Relaxed surfaces of CsTi2Te2O (P4/mmm)

Miller indices refer to the conventional cell with roughly a = 4.1 Å, c = 9.0 Å. A slab's termination, or an adsorbate's site, needn't be the most stable one. Unless it was free, the lattice is the bulk crystal's, which may come from another functional.

A (001) slab (8 Cs, 8 O, 16 Te and 16 Ti atoms, net moment 0.4 μB), relaxed in r2SCAN:
48
Lattice="8.3406 0 0 0 8.3406 0 0 0 34.1548" pbc="T T F"
Cs 6.255 2.085 8.517
Cs 2.085 6.255 8.517
Te 0 0 10.665
Te 4.17 0 10.678
Te 0 4.17 10.678
Te 4.17 4.17 10.665
Ti 2.08 0.003 12.632
Ti 0.003 2.08 12.632
Ti 4.167 2.09 12.632
O 6.255 2.085 12.633
Ti 2.09 4.167 12.632
Ti 6.251 4.174 12.632
O 2.085 6.255 12.633
Ti 4.174 6.251 12.632
Ti 8.337 6.26 12.632
Ti 6.26 8.337 12.632
O 2.085 2.085 12.651
O 6.255 6.255 12.651
Te 0 0 14.61
Te 4.17 0 14.597
Te 0 4.17 14.597
Te 4.17 4.17 14.61
Cs 2.085 2.085 17.077
Cs 6.255 2.085 17.078
Cs 2.085 6.255 17.078
Cs 6.255 6.255 17.077
Te 0 0 19.544
Te 4.17 4.17 19.544
Te 4.17 0 19.558
Te 0 4.17 19.558
Ti 6.26 0.003 21.523
O 2.085 2.085 21.522
Ti 4.174 2.09 21.523
O 6.255 2.085 21.504
Ti 8.337 2.08 21.523
Ti 2.09 4.174 21.523
Ti 6.251 4.167 21.523
Ti 0.003 6.26 21.523
O 2.085 6.255 21.504
Ti 4.167 6.251 21.523
O 6.255 6.255 21.522
Ti 2.08 8.337 21.523
Te 0 0 23.49
Te 4.17 0 23.476
Te 0 4.17 23.476
Te 4.17 4.17 23.49
Cs 2.085 2.085 25.638
Cs 6.255 6.255 25.638

A (101) slab (8 Cs, 8 O, 16 Te and 16 Ti atoms, net moment 3.2 μB), relaxed in r2SCAN with the first 18 atoms held:
48
Lattice="8.3406 0 0 4.1703 9.8172 0 0 0 30.433" pbc="T T F"
Te 4.17 4.485 13.014
Te 8.341 4.497 13.019
Cs 2.085 1.366 13.853
Cs 6.255 1.366 13.853
Ti 6.255 6.274 13.853
Ti 10.426 6.274 13.853
Te 4.17 8.063 14.692
Te 8.341 8.052 14.687
Ti 4.17 5.388 15.741
O 6.255 5.388 15.741
Ti 8.341 5.388 15.741
O 10.426 5.388 15.741
Te 4.17 2.725 16.794
Te 8.341 2.714 16.789
Ti 2.085 4.503 17.628
Ti 6.255 4.503 17.628
Cs 6.255 9.411 17.628
Cs 10.426 9.411 17.628
O 6.255 8.904 8.331
O 10.426 8.904 8.331
Ti 4.17 8.802 8.422
Ti 8.341 8.778 8.478
Te 4.17 6.205 9.231
Te 8.341 6.179 9.229
Cs 2.087 3.211 10.014
Cs 6.253 3.211 10.014
Ti 6.253 8.016 10.109
Ti 10.428 8.016 10.109
Te 8.341 0.06 10.947
Te 4.17 0.079 10.968
Ti 8.341 7.163 11.94
Ti 4.17 7.152 11.963
O 6.251 7.162 11.989
O 10.43 7.162 11.989
Te 4.17 6.251 18.499
Te 8.341 6.256 18.52
O 2.086 3.57 19.464
Ti 4.17 3.558 19.525
O 6.254 3.57 19.464
Ti 8.341 3.559 19.526
Te 4.17 0.879 20.688
Te 8.341 0.853 20.689
Ti 2.049 2.736 21.193
Ti 6.292 2.736 21.193
Cs 6.255 7.373 21.617
Cs 10.426 7.373 21.617
Te 4.17 4.255 22.301
Te 8.341 4.269 22.333

A (312) slab (20 Cs, 20 O, 40 Te and 40 Ti atoms), relaxed in r2SCAN with the first 48 atoms held:
120
Lattice="10.6662 0 0 -2.3778 22.9239 0 0 0 28.4604" pbc="T T F"
Cs 0.442 1.769 11.983
O 2.514 7.5 11.983
Cs 4.586 13.231 11.983
O 6.658 18.962 11.983
Te 7.411 2.699 12.541
Te 0.889 14.161 12.541
Ti 3.329 5.687 12.615
Ti 0.068 11.419 12.615
Ti 7.473 17.149 12.615
Ti 4.212 22.88 12.615
Te -0.763 8.67 12.685
Te 3.381 20.132 12.685
O 4.144 3.875 13.247
Cs 6.216 9.606 13.247
O 8.288 15.337 13.247
Cs -0.306 21.068 13.247
Te 2.53 10.543 13.809
Te 6.674 22.005 13.809
Ti 4.959 2.063 13.879
Ti 1.698 7.794 13.879
Ti 9.104 13.525 13.879
Ti 5.843 19.256 13.879
Te 0.878 5.051 13.953
Te 5.022 16.513 13.953
O 5.775 0.251 14.511
Cs 7.847 5.982 14.511
O -0.747 11.713 14.511
Cs 1.325 17.444 14.511
Ti 3.329 4.17 15.143
Te 4.15 6.913 15.07
Ti 0.068 9.901 15.143
Ti 7.473 15.632 15.143
Te 8.294 18.375 15.07
Ti 4.212 21.363 15.143
Te 2.498 1.421 15.213
Te 6.642 12.883 15.213
Cs 9.477 2.358 15.776
O 0.883 8.089 15.776
Cs 2.955 13.82 15.776
O 5.027 19.551 15.776
Te 5.791 3.295 16.338
Te -0.731 14.757 16.338
Ti 4.959 0.546 16.408
Ti 1.698 6.277 16.408
Ti 9.104 12.008 16.408
Ti 5.843 17.739 16.408
Te 8.283 9.265 16.481
Te 1.761 20.727 16.481
Cs 1.724 1.411 7.939
Cs 5.869 12.873 7.939
Te 8.704 1.86 8.155
Te 2.182 13.322 8.155
O 4.274 6.641 8.533
O 8.418 18.103 8.533
Te 0.91 8.239 8.775
Te 5.054 19.701 8.775
Ti 4.902 5.026 9.143
Ti -1.62 16.488 9.143
Ti 1.778 10.806 9.15
Ti 5.922 22.267 9.15
Cs 7.903 9.032 9.348
Cs 1.381 20.494 9.348
O 5.739 3.309 9.528
O -0.783 14.771 9.528
Ti 6.686 1.68 10.049
Ti 3.331 7.275 10.041
Te 4.23 9.998 10.005
Ti 0.164 13.142 10.049
Ti 7.475 18.737 10.041
Te 8.374 21.46 10.005
Te 2.446 4.403 10.168
Te 6.59 15.865 10.168
Cs 9.488 5.251 10.287
Cs 2.966 16.713 10.287
O 0.912 11.201 10.761
O 5.057 22.663 10.761
Te 4.184 0.819 11.306
Te 8.328 12.281 11.306
Ti 4.944 3.552 11.446
Te 5.881 6.322 11.362
Ti 1.708 9.297 11.393
Ti 9.089 15.014 11.446
Te -0.641 17.784 11.362
Ti 5.852 20.759 11.393
O 2.538 4.455 16.984
O 6.683 15.917 16.984
Cs 4.546 10.141 17.404
Cs -1.976 21.603 17.404
Ti 3.345 2.644 17.581
Ti 0.081 8.396 17.602
Ti 7.489 14.106 17.581
Ti 4.225 19.858 17.602
Te 0.848 11.129 17.654
Te 4.992 22.591 17.654
Te 9.942 5.585 17.978
Te 3.42 17.047 17.978
O 4.153 0.881 18.292
O 8.297 12.343 18.292
Ti 1.869 4.585 18.793
Ti 6.013 16.047 18.793
Ti 8.963 10.469 18.912
Ti 2.441 21.931 18.912
Te 0.738 2.067 19.01
Te 2.498 7.357 19.039
Te 4.883 13.529 19.01
Te 6.642 18.819 19.039
Cs 6.482 6.968 19.374
Cs -0.04 18.43 19.374
O -0.813 8.793 19.452
O 3.331 20.255 19.452
Ti 3.18 1.422 19.868
Ti 7.324 12.884 19.868
Cs 7.733 2.569 20.032
Cs 1.211 14.031 20.032
Ti -0.052 7.258 20.078
Ti 4.092 18.72 20.078
Te 4.169 3.891 20.249
Te 8.313 15.353 20.249
Te 7.23 10.49 21.029
Te 0.708 21.952 21.029

A (312) slab (20 Cs, 20 O, 40 Te and 40 Ti atoms, net moment 0.6 μB), relaxed in r2SCAN with the first 44 atoms held:
120
Lattice="10.6662 0 0 -2.3778 22.9239 0 0 0 29.0226" pbc="T T F"
Te 9.052 2.116 12.545
Te 2.53 13.578 12.545
Ti 4.959 5.098 12.615
Ti 1.698 10.829 12.615
Ti -1.563 16.56 12.615
Ti 5.843 22.291 12.615
Te 0.878 8.086 12.688
Te 5.022 19.548 12.688
O 5.775 3.286 13.247
Cs 7.847 9.017 13.247
O -0.747 14.748 13.247
Cs 1.325 20.479 13.247
Te 4.15 9.948 13.806
Te 8.294 21.41 13.806
Ti 6.59 1.474 13.879
Te 2.498 4.456 13.949
Ti 3.329 7.205 13.879
Ti 0.068 12.936 13.879
Te 6.642 15.918 13.949
Ti 7.473 18.667 13.879
Cs 9.477 5.393 14.511
O 0.883 11.124 14.511
Cs 2.955 16.855 14.511
O 5.027 22.586 14.511
Ti 4.959 3.581 15.143
Te 5.791 6.33 15.073
Ti 1.698 9.312 15.143
Ti 9.104 15.043 15.143
Te -0.731 17.792 15.073
Ti 5.843 20.774 15.143
Te 4.139 0.838 15.217
Te 8.283 12.3 15.217
Cs 0.442 1.769 15.776
O 2.514 7.5 15.776
Cs 4.586 13.231 15.776
O 6.658 18.962 15.776
Te 7.411 2.699 16.334
Te 0.889 14.161 16.334
Ti 3.329 5.687 16.408
Ti 0.068 11.419 16.408
Ti 7.473 17.149 16.408
Ti 4.212 22.88 16.408
Te -0.763 8.67 16.478
Te 3.381 20.132 16.478
Cs 7.517 12.281 7.917
Te 10.099 1.016 8.033
Te 3.817 12.8 8.184
O -0.671 17.437 8.528
Te 2.641 7.622 8.77
Te 6.612 19.032 8.802
Ti 6.706 4.179 8.967
Cs 2.951 20.204 9.006
Ti 3.46 10.284 9.118
Ti -0.01 15.82 9.173
Ti 7.61 21.527 9.158
Cs 9.693 8.472 9.308
O 0.819 14.119 9.527
O 7.43 2.595 9.583
Cs 0.38 4.485 9.798
Te 5.917 9.317 9.926
Te 4.183 3.959 10.035
Ti -1.594 18.146 9.957
Ti 8.343 0.956 10.144
Ti 1.777 12.51 10.065
Te -0.648 20.797 10.065
Ti 4.903 6.689 10.223
Te 8.201 15.243 10.205
Cs 4.579 16.195 10.34
O 6.663 22 10.747
O 2.551 10.623 10.755
Te 7.443 5.723 11.121
Te -0.731 11.664 11.307
Te 0.961 17.182 11.337
Te 5.809 0.227 11.363
Ti 6.571 2.948 11.436
Ti 3.322 8.737 11.392
Ti 7.489 20.125 11.421
Ti 0.054 14.382 11.46
Cs 2.111 1.201 11.677
Cs 6.157 12.574 11.903
O 4.166 6.928 12.033
O 8.294 18.328 11.978
O 4.169 3.879 16.993
O 8.251 15.347 17.037
Cs 6.228 9.59 17.099
Cs -0.267 21.19 17.371
Ti 4.988 2.048 17.618
Ti 1.716 7.852 17.56
Ti 9.081 13.568 17.614
Ti 5.862 19.317 17.561
Te 2.491 10.584 17.693
Te 4.923 16.551 17.678
Te 6.635 22.027 17.673
Te 0.849 4.969 17.815
O 5.765 0.183 18.281
O -0.761 11.683 18.267
Ti 3.467 4.116 18.808
Cs 7.925 6.021 18.824
Te 8.354 18.429 18.807
Te 4.264 6.893 18.941
Ti -0.092 9.808 18.908
Ti 4.145 21.216 18.928
Te 6.522 12.848 18.998
Cs 1.379 17.765 19.039
Te 2.425 1.547 19.085
Ti 7.454 15.562 19.055
O 0.939 8.224 19.456
O 5.054 19.571 19.459
Cs 2.892 13.852 19.661
Ti 1.717 6.584 19.802
Ti 4.839 0.571 19.908
Ti 8.971 12.121 19.881
Ti 5.92 17.91 19.869
Cs 9.368 1.923 20.1
Te 5.738 3.193 20.232
Te -0.758 14.656 20.236
O 6.515 16.245 20.477
Te 8.656 9.591 20.869
Te 2.336 21.079 21.003
Cs 4.937 9.931 21.137

A (213) slab (16 Cs, 16 O, 32 Te and 32 Ti atoms, net moment 2.2 μB), relaxed in r2SCAN with the first 38 atoms held:
96
Lattice="10.6662 0 0 3.261 18.3628 0 0 0 28.4808" pbc="T T F"
Te 4.139 6.842 11.879
Te 5.759 16.025 11.872
O 5.775 3.71 12.136
Ti 6.59 8.301 12.136
O 7.405 12.891 12.136
Ti 8.22 17.482 12.136
Te 7.411 0.578 12.393
Te 9.052 9.758 12.399
Ti 4.959 1.961 12.925
Cs 11.108 6.551 12.925
Ti 6.59 11.142 12.925
Cs 12.738 15.733 12.925
Te 2.498 3.345 13.45
Te 4.139 12.524 13.457
O 4.144 0.211 13.714
Ti 4.959 4.802 13.714
O 5.775 9.393 13.714
Ti 6.59 13.983 13.714
Te 7.411 6.261 13.971
Te 9.052 15.44 13.978
Cs 9.477 3.052 14.503
Ti 4.959 7.643 14.503
Cs 11.108 12.234 14.503
Ti 6.59 16.825 14.503
Te 2.498 9.027 15.029
Te 4.139 18.207 15.035
Ti 3.329 1.303 15.292
O 4.144 5.894 15.292
Ti 4.959 10.484 15.292
O 5.775 15.075 15.292
Te 7.411 11.943 15.549
Te 5.791 2.76 15.556
Ti 3.329 4.144 16.082
Cs 9.477 8.735 16.081
Ti 4.959 13.326 16.081
Cs 11.108 17.916 16.081
Te 11.544 5.527 16.614
Te 13.164 14.71 16.607
Cs 9.857 18.182 6.228
Cs 7.786 9.282 6.328
Te 6.741 5.54 6.948
Te 8.359 14.682 6.974
Ti 7.339 3.467 8.619
Te 10.475 7.666 8.696
Ti 8.955 12.663 8.674
O 7.057 1.591 8.917
Cs 3.231 4.852 8.883
Cs 4.76 14.037 8.902
Te 12.198 16.748 8.875
O 8.651 10.795 8.957
Ti 8.248 6.212 9.147
Ti 9.846 15.397 9.209
Ti 9.938 18.241 9.808
Ti 8.285 9.042 9.856
Te 4.11 1.17 10.241
Te 5.723 10.334 10.23
O 7.367 7.228 10.525
O 8.964 16.431 10.53
Te 9.131 4.017 10.605
Ti 6.502 2.589 10.691
Ti 8.127 11.743 10.738
Te 10.726 13.175 10.67
Cs 0.475 0.785 11.034
Cs 2.099 9.962 11.026
Ti 6.667 5.408 11.372
Ti 8.286 14.612 11.389
O 2.533 2.41 16.863
Ti 3.362 6.967 16.86
O 4.143 11.556 16.857
Ti 4.985 16.132 16.857
Te 5.815 8.406 17.143
Te 7.436 17.576 17.124
Ti 1.765 0.655 17.577
Ti 3.396 9.809 17.565
Te 11.448 11.259 18.039
Te 9.84 2.037 18.068
O 2.535 8.101 18.406
O 4.153 17.243 18.404
Ti 1.675 3.413 18.533
Ti 3.314 12.577 18.486
Te 4.147 4.968 18.733
Te 5.74 14.126 18.746
Cs 9.877 14.59 18.949
Cs 8.364 5.38 19.078
Ti 1.612 6.352 19.194
Ti 3.193 15.413 19.197
Cs 6.055 1.547 19.546
Ti 0.223 0.159 19.623
Ti 1.878 9.44 19.619
Cs 7.737 10.711 19.577
O 0.997 4.715 19.682
O 2.551 13.821 19.716
Te 2.454 1.363 20.363
Te 4.132 10.588 20.351
Te 10.595 7.98 20.698
Te 12.155 17.096 20.651

A (213) slab (16 Cs, 16 O, 32 Te and 32 Ti atoms, net moment 0.6 μB), relaxed in r2SCAN with the first 48 atoms held:
96
Lattice="10.6662 0 0 3.261 18.3628 0 0 0 31.3738" pbc="T T F"
Ti 8.22 3.276 12.925
Cs 3.703 7.866 12.925
Ti 9.851 12.457 12.925
Cs 5.333 17.048 12.925
Te 5.759 4.66 13.45
Te 7.4 13.839 13.457
O 7.405 1.526 13.714
Ti 8.22 6.117 13.714
O 9.036 10.708 13.714
Ti 9.851 15.298 13.714
Te 10.672 7.576 13.971
Te 12.313 16.755 13.978
Cs 2.072 4.367 14.503
Ti 8.22 8.958 14.503
Cs 3.703 13.549 14.503
Ti 9.851 18.14 14.503
Te 4.139 1.159 15.035
Te 5.759 10.342 15.029
Ti 6.59 2.618 15.292
O 7.405 7.209 15.292
Ti 8.22 11.8 15.292
O 9.036 16.39 15.292
Te 10.672 13.258 15.549
Te 9.052 4.075 15.556
Cs 0.442 0.869 16.081
Ti 6.59 5.459 16.081
Cs 2.072 10.05 16.081
Ti 8.22 14.641 16.081
Te 4.139 6.842 16.614
Te 5.759 16.025 16.607
O 5.775 3.71 16.871
Ti 6.59 8.301 16.871
O 7.405 12.891 16.871
Ti 8.22 17.482 16.871
Te 7.411 0.578 17.127
Te 9.052 9.758 17.134
Ti 4.959 1.961 17.66
Cs 11.108 6.551 17.66
Ti 6.59 11.142 17.66
Cs 12.738 15.733 17.66
Te 2.498 3.345 18.185
Te 4.139 12.524 18.192
O 4.144 0.211 18.449
Ti 4.959 4.802 18.449
O 5.775 9.393 18.449
Ti 6.59 13.983 18.449
Te 7.411 6.261 18.706
Te 9.052 15.44 18.712
Cs 7.896 0.072 6.942
Te 4.204 17.849 8.292
Te 10.847 15.083 8.643
Cs 7.221 14.896 9.472
Ti 13.128 16.101 9.633
Ti 10.082 0.752 10.073
Te 7.789 2.411 10.093
Te 1.379 5.59 10.143
Te 9.354 11.65 10.221
Cs 3.859 2.499 10.712
Ti 11.609 13.355 10.733
Te 3.69 14.039 10.721
Ti 10.071 3.844 10.815
O 12.412 17.563 10.768
Cs 5.74 11.107 11.171
Ti 11.283 16.011 11.421
Ti 9.951 6.622 11.539
Te 7.609 8.076 11.746
Te 8.966 17.45 11.825
Ti 8.225 0.453 12.186
O 9.116 4.966 12.174
O 10.717 14.235 12.2
Ti 9.869 9.739 12.256
Te 12.352 11.053 12.313
Te 10.766 1.839 12.517
Ti 4.827 7.512 19.212
Cs 9.385 3.197 19.305
Ti 6.591 16.831 19.256
Cs 11.214 11.947 19.6
Te 0.869 0.028 19.67
Ti 4.833 10.5 19.938
Ti 3.452 1.345 19.961
O 4.208 5.763 20.004
Te 2.602 8.865 20.039
O 5.718 15.155 20.002
Te 5.872 2.776 20.308
Te 7.429 11.96 20.272
Ti 3.487 4.055 20.691
Ti 4.826 13.397 20.757
Cs 11.181 17.935 21.042
O 4.464 11.678 21.303
O 2.61 2.526 21.55
Te 13.099 14.737 21.484
Ti 4.729 16.308 21.507
Te 7.507 17.639 21.875
Ti 1.969 0.776 22.14
Cs 9.143 14.325 22.544
O 4.395 17.617 22.795

A (110) slab (8 Cs, 8 O, 16 Te and 16 Ti atoms), relaxed in r2SCAN:
48
Lattice="10.6662 0 0 4.1442 9.8282 0 0 0 28.1753" pbc="T T F"
Ti 9.81 1.291 8.781
Ti 6.549 6.205 8.781
Cs 3.711 2.445 9.279
Cs 11.116 7.359 9.279
Te 7.304 1.311 9.557
Te 10.765 3.608 9.557
Te 4.043 6.225 9.557
Te 7.504 8.522 9.557
O 10.643 0.035 9.779
O 7.382 4.949 9.779
Ti 8.232 3.668 11.057
Ti 4.971 8.582 11.057
Ti 9.857 1.22 11.321
Ti 6.596 6.134 11.321
Te 1.68 1.086 12.588
O 9.012 2.492 12.614
Te 5.752 3.788 12.588
Cs 2.089 4.888 12.574
Te 9.085 6 12.588
O 5.751 7.406 12.614
Te 13.157 8.702 12.588
Cs 9.495 9.802 12.574
Ti 8.204 3.71 14.041
Ti 4.943 8.624 14.041
Ti 9.845 1.237 14.125
Ti 6.584 6.151 14.125
O 10.665 0.002 15.547
O 7.404 4.916 15.547
Te 7.4 1.341 15.574
Cs 3.721 2.429 15.607
Te 10.699 3.531 15.574
Te 4.139 6.255 15.574
Cs 11.126 7.343 15.607
Te 7.438 8.445 15.574
Ti 8.224 3.68 16.879
Ti 4.963 8.594 16.879
Ti 9.866 1.206 17.111
Ti 6.605 6.12 17.111
O 9.014 2.489 18.403
O 5.754 7.403 18.403
Te 1.736 1.138 18.617
Te 5.682 3.756 18.617
Te 9.141 6.052 18.617
Te 13.087 8.671 18.617
Cs 2.088 4.89 18.878
Cs 9.493 9.804 18.878
Ti 8.186 3.738 19.414
Ti 4.925 8.652 19.414

A (111) slab (16 Cs, 16 O, 32 Te and 32 Ti atoms, net moment 0.3 μB), relaxed in r2SCAN with the first 36 atoms held:
96
Lattice="11.7953 0 0 5.8977 18.7277 0 0 0 27.5752" pbc="T T F"
Ti 1.474 3.25 12.388
Ti 4.423 3.25 12.388
Ti 7.372 3.25 12.388
Ti 10.321 3.25 12.388
Cs 2.949 7.932 12.388
Cs 8.847 7.932 12.388
Ti 4.423 12.614 12.388
Ti 7.372 12.614 12.388
Ti 10.321 12.614 12.388
Ti 13.27 12.614 12.388
Cs 5.898 17.296 12.388
Cs 11.795 17.296 12.388
Te 5.898 5.59 13.165
Te 11.795 5.59 13.165
Te 8.847 14.942 13.169
Te 14.744 14.942 13.169
O 2.949 3.715 13.788
O 8.847 3.715 13.788
O 5.898 13.078 13.788
O 11.795 13.078 13.788
Te 5.898 1.839 14.41
Te 11.795 1.839 14.41
Te 8.847 11.215 14.406
Te 14.744 11.215 14.406
Ti 1.474 4.179 15.187
Ti 4.423 4.179 15.187
Ti 7.372 4.179 15.187
Ti 10.321 4.179 15.187
Cs 5.898 8.861 15.187
Cs 11.795 8.861 15.187
Ti 4.423 13.543 15.187
Ti 7.372 13.543 15.187
Ti 10.321 13.543 15.187
Ti 13.27 13.543 15.187
Cs 8.847 18.225 15.187
Cs 14.744 18.225 15.187
Te 8.925 9.893 8.146
Te 14.676 9.937 8.118
O 2.949 2.095 8.597
O 8.848 2.098 8.597
Te 5.904 0.024 8.792
Te 11.799 0.018 8.799
Cs 5.904 7.196 8.775
Cs 11.804 7.209 8.761
Cs 8.851 16.506 8.781
Cs 14.748 16.5 8.792
Ti 1.484 2.173 9.695
Ti 4.419 2.165 9.689
Ti 7.383 2.175 9.695
Ti 10.317 2.167 9.69
Ti 4.272 11.474 9.825
Ti 7.536 11.476 9.825
Ti 10.441 11.457 9.783
Ti 13.14 11.469 9.781
Te 5.903 13.749 10.071
Te 11.785 13.875 10.165
Te 2.951 4.717 10.382
Te 8.846 4.718 10.383
O 5.897 2.794 11.04
O 11.795 2.796 11.04
O 8.874 12.081 11.032
O 14.72 12.089 11.02
Te 5.902 10.187 11.606
Te 2.949 0.881 11.718
Te 8.847 0.881 11.718
Te 11.794 10.149 11.735
Te 5.898 15.932 15.847
Te 11.795 15.934 15.847
Te 2.949 6.594 15.907
Te 8.846 6.594 15.907
O 5.905 4.72 16.556
O 11.801 4.72 16.556
O 8.845 13.996 16.588
O 14.745 13.996 16.588
Te 5.898 12.13 17.239
Te 11.795 12.127 17.24
Te 2.952 2.975 17.436
Te 8.85 2.974 17.436
Ti 4.471 5.307 17.78
Ti 7.339 5.315 17.801
Ti 10.367 5.307 17.78
Ti 13.235 5.315 17.801
Ti 7.292 14.668 17.843
Ti 10.402 14.664 17.84
Ti 13.186 14.664 17.839
Ti 16.301 14.667 17.841
Cs 5.899 0.316 18.727
Cs 11.796 0.311 18.738
Cs 8.849 9.62 18.725
Cs 14.74 9.619 18.725
Te 8.849 16.667 18.894
Te 14.742 16.665 18.893
O 5.898 14.756 19.04
O 11.795 14.752 19.039
Te 5.884 6.919 19.44
Te 11.78 6.913 19.445

A (112) slab (12 Cs, 12 O, 24 Te and 24 Ti atoms, net moment 0.1 μB), relaxed in r2SCAN with the first 24 atoms held:
72
Lattice="10.6662 0 0 0 11.7953 0 0 0 30.0367" pbc="T T F"
O 2.514 0 13.104
Cs 7.847 2.949 13.104
O 2.514 5.898 13.104
Cs 7.847 8.847 13.104
Te 4.15 2.949 14.19
Te 4.15 8.847 14.19
Ti 1.698 1.474 14.333
Ti 1.698 4.423 14.333
Ti 1.698 7.372 14.333
Ti 1.698 10.321 14.333
Te 9.903 0 14.469
Te 9.903 5.898 14.469
Cs 6.216 0 15.561
O 0.883 2.949 15.561
Cs 6.216 5.898 15.561
O 0.883 8.847 15.561
Te 2.53 0 16.654
Te 2.53 5.898 16.654
Ti 0.068 1.474 16.79
Ti 0.068 4.423 16.79
Ti 0.068 7.372 16.79
Ti 0.068 10.321 16.79
Te 8.283 2.949 16.933
Te 8.283 8.847 16.933
Cs 0.736 2.938 8.139
Cs 0.736 8.857 8.139
O 5.59 0 8.479
O 5.51 5.898 8.519
Te 7.507 2.93 9.201
Te 7.507 8.865 9.201
Te 2.584 0 9.502
Te 2.512 5.898 9.519
Ti 5.213 1.408 9.605
Ti 5.151 4.437 9.586
Ti 5.151 7.358 9.586
Ti 5.213 10.388 9.605
Cs 9.456 0 10.594
O 4.175 2.942 10.646
Cs 9.419 5.898 10.593
O 4.175 8.853 10.646
Te 5.815 0 11.892
Ti 3.347 1.465 11.871
Ti 3.334 4.43 11.871
Te 5.81 5.898 11.869
Ti 3.334 7.366 11.871
Ti 3.347 10.33 11.871
Te 0.895 2.945 12.003
Te 0.895 8.85 12.003
O 9.901 0 18.003
O 9.897 5.898 18.002
Cs 4.395 2.932 18.188
Cs 4.395 8.863 18.188
Ti 9.082 1.439 19.202
Te 0.818 2.951 19.187
Ti 9.077 4.453 19.204
Te 6.472 5.898 19.223
Ti 9.077 7.342 19.204
Te 0.818 8.845 19.187
Ti 9.082 10.356 19.202
Te 6.51 0 19.308
O 8.151 2.972 20.33
O 8.151 8.824 20.33
Ti 7.299 1.598 21.376
Ti 7.261 4.451 21.359
Ti 7.261 7.344 21.359
Ti 7.299 10.197 21.376
Cs 2.85 0 21.642
Cs 2.809 5.898 21.618
Te 9.548 0 21.728
Te 9.556 5.898 21.758
Te 5.32 3.001 22.563
Te 5.32 8.794 22.563
